Relaxed structures: I4/mmm Ba2HfS4(110) on P42/mnm GeO2(110)

1 cell of Ba2HfS4(110) on 3 of GeO2(110), with [1-10] along [1-11]; the film is strained by +0.3% and −2.3% in the plane and +1.0% along its normal. The learned potential PET-MAD placed the film on the substrate, for up to three pairs of terminations. DFT then relaxed up to 6 Å on each side of the interface, with the rest of the substrate held and the rest of the film rigid, and the same atoms of each slab alone.

The interface (14 Ba, 36 Ge, 7 Hf, 72 O and 28 S atoms), relaxed in r2SCAN+rVV10:
157
Lattice="2.8753 6.2219 0 -5.7505 6.2219 0 0 0 56" pbc="T T F"
O -0.003 0.003 6.556
O -2.878 6.225 6.556
O -0.003 6.225 6.556
O -1.44 4.259 7.645
O 1.436 4.259 7.645
Ge -4.315 6.22 7.631
Ge -1.44 6.22 7.631
Ge 1.435 6.22 7.631
O -1.44 10.481 7.645
O -1.438 1.957 7.654
O -4.314 8.179 7.654
O -1.438 8.179 7.654
Ge -0.002 3.109 7.941
Ge -2.877 9.331 7.941
Ge -0.002 9.331 7.941
O -2.875 6.217 8.996
O 0 6.217 8.996
O -2.875 12.438 8.996
O -2.876 3.111 9.738
O -0.001 3.111 9.738
O -2.876 9.333 9.738
O -4.313 4.997 10.926
O -1.438 4.997 10.926
O 1.438 4.997 10.926
Ge -2.876 6.221 10.868
Ge 0 6.221 10.868
Ge 2.875 6.221 10.868
O -4.313 7.445 10.922
O -1.438 7.445 10.922
O 1.437 7.445 10.922
Ge -1.438 3.11 10.977
Ge 1.437 3.11 10.977
Ge -1.438 9.332 10.977
O -2.875 3.111 12.134
O 0 3.111 12.134
O -2.875 9.333 12.134
O 0 0 12.825
O -2.875 6.222 12.825
O 0 6.222 12.825
O -1.438 1.901 14.035
Ge -2.875 3.111 14.035
Ge 0 3.111 14.035
O -1.438 4.321 14.035
O 1.438 4.321 14.035
Ge -4.313 6.222 14.035
Ge -1.438 6.222 14.035
Ge 1.438 6.222 14.035
O -4.313 8.123 14.035
O -1.438 8.123 14.035
Ge -2.875 9.333 14.035
O -1.438 10.543 14.035
O 0 0 15.245
O -2.875 6.222 15.245
O 0 6.222 15.245
O -2.875 3.111 15.935
O 0 3.111 15.935
O -2.875 9.333 15.935
Ge 0 0 17.146
Ge -1.438 3.111 17.146
Ge 1.438 3.111 17.146
O -4.313 5.012 17.146
O -1.438 5.012 17.146
O 1.438 5.012 17.146
Ge -2.875 6.222 17.146
Ge 0 6.222 17.146
O -4.313 7.432 17.146
O -1.438 7.432 17.146
O 1.438 7.432 17.146
Ge -1.438 9.333 17.146
O -2.875 3.111 18.356
O 0 3.111 18.356
O -2.875 9.333 18.356
O 0 0 19.046
O -2.875 6.222 19.046
O 0 6.222 19.046
O 1.437 4.331 20.243
Ge -4.348 6.227 20.23
Ge -1.42 6.218 20.204
O -4.311 8.128 20.249
O -1.431 10.54 20.245
O -1.445 1.897 20.285
Ge 0 3.114 20.26
O -1.448 4.32 20.267
Ge 1.459 6.218 20.314
O -1.436 8.116 20.272
Ge -2.874 9.343 20.268
Ge -0.005 9.329 20.278
O -2.89 6.208 21.382
O -5.719 6.207 21.506
O -0.011 6.209 21.485
O 0.02 3.144 22.133
O -0.029 9.35 22.24
O -2.85 9.391 22.151
Ge -2.886 6.238 23.136
O -1.514 5.021 23.324
O -1.495 7.429 23.347
Ge -1.399 3.122 23.398
Ge -0.013 6.218 23.376
O -4.263 7.431 23.374
O 1.432 7.448 23.372
Ge -4.288 9.365 23.376
O 1.478 5.063 23.464
Ge -1.454 9.336 23.483
Ge 0.013 0.07 23.627
O -4.229 5.064 23.633
O 0.025 3.159 24.548
O -2.892 9.345 24.591
O 0.101 9.22 24.75
S -0.401 6.074 25.64
S 0.027 0.441 25.981
Hf 0.516 8.142 26.51
Ba 1.489 3.903 26.716
Ba -2.939 5.759 27.208
S -1.537 9.012 27.44
S -1.102 3.242 28.282
S 0.435 6.451 28.631
Hf -0.441 4.787 30.17
S -2.86 5.783 30.298
Ba -1.106 8.778 30.463
S -3.983 9.881 30.458
Ba 0.04 0.786 30.551
S -1.281 3.229 32.047
S 0.152 6.344 32.049
Ba 1.469 3.885 33.805
Ba -2.602 5.688 33.807
S -5.429 6.839 33.806
Hf 0.872 7.901 33.808
S -1.457 8.954 33.809
S -1.285 3.233 35.564
S 0.156 6.339 35.562
Ba 0.031 0.774 37.32
Hf -0.565 4.79 37.323
S -2.894 5.843 37.324
Ba -1.164 8.799 37.322
S -3.991 9.95 37.321
S -1.281 3.229 39.078
S 0.152 6.344 39.08
Ba 1.469 3.885 40.835
Ba -2.602 5.688 40.838
S -5.429 6.839 40.837
Hf 0.872 7.901 40.839
S -1.457 8.954 40.84
S -1.285 3.233 42.595
S 0.156 6.339 42.593
Ba 0.04 0.835 44.303
S -2.896 5.861 44.333
Ba -1.115 8.857 44.3
S -3.963 9.976 44.322
Hf -0.583 4.748 44.39
S 0.24 6.5 45.923
S -1.207 3.354 46.277
Ba 1.602 3.934 47.622
Ba -2.638 5.818 47.629
S -1.271 9.09 47.846
S 0.311 0.861 47.878
Hf 0.763 7.662 47.922
S -0.015 5.965 49.373

The strained slab of I4/mmm Ba2HfS4(110) alone (14 Ba, 7 Hf and 28 S atoms), relaxed in r2SCAN+rVV10:
49
Lattice="2.8753 6.2219 0 -5.7505 6.2219 0 0 0 38.4" pbc="T T F"
S -0.156 6.267 7.151
S 0.189 1.174 8.644
Hf 0.631 7.954 8.597
S -1.4 9.398 8.696
Ba 1.463 4.229 8.887
Ba -2.773 6.108 8.888
S -1.344 3.652 10.258
S 0.112 6.783 10.59
Hf -0.711 5.046 12.134
Ba -0.086 1.129 12.221
S 1.658 4.057 12.204
S -3.018 6.167 12.188
Ba -1.248 9.154 12.213
S -1.416 3.529 13.922
S 0.018 6.644 13.924
S 0.187 0.917 15.681
Ba 1.334 4.185 15.68
Ba -2.737 5.988 15.682
Hf 0.738 8.201 15.683
S -1.591 9.254 15.684
S -1.42 3.533 17.439
S 0.022 6.639 17.438
Ba -0.103 1.074 19.195
S 1.625 4.028 19.196
Hf -0.7 5.09 19.199
S -3.029 6.143 19.2
Ba -1.299 9.099 19.198
S -1.416 3.529 20.953
S 0.018 6.644 20.955
S 0.187 0.917 22.712
Ba 1.334 4.185 22.711
Ba -2.737 5.988 22.713
Hf 0.738 8.201 22.714
S -1.591 9.254 22.715
S -1.42 3.533 24.47
S 0.022 6.639 24.468
Ba -0.095 1.135 26.178
S 1.653 4.054 26.198
S -3.03 6.161 26.208
Ba -1.25 9.157 26.175
Hf -0.717 5.048 26.265
S 0.106 6.8 27.798
S -1.342 3.654 28.152
Ba 1.468 4.234 29.497
Ba -2.772 6.118 29.504
S -1.405 9.39 29.721
S 0.177 1.161 29.753
Hf 0.629 7.962 29.797
S -0.149 6.265 31.249
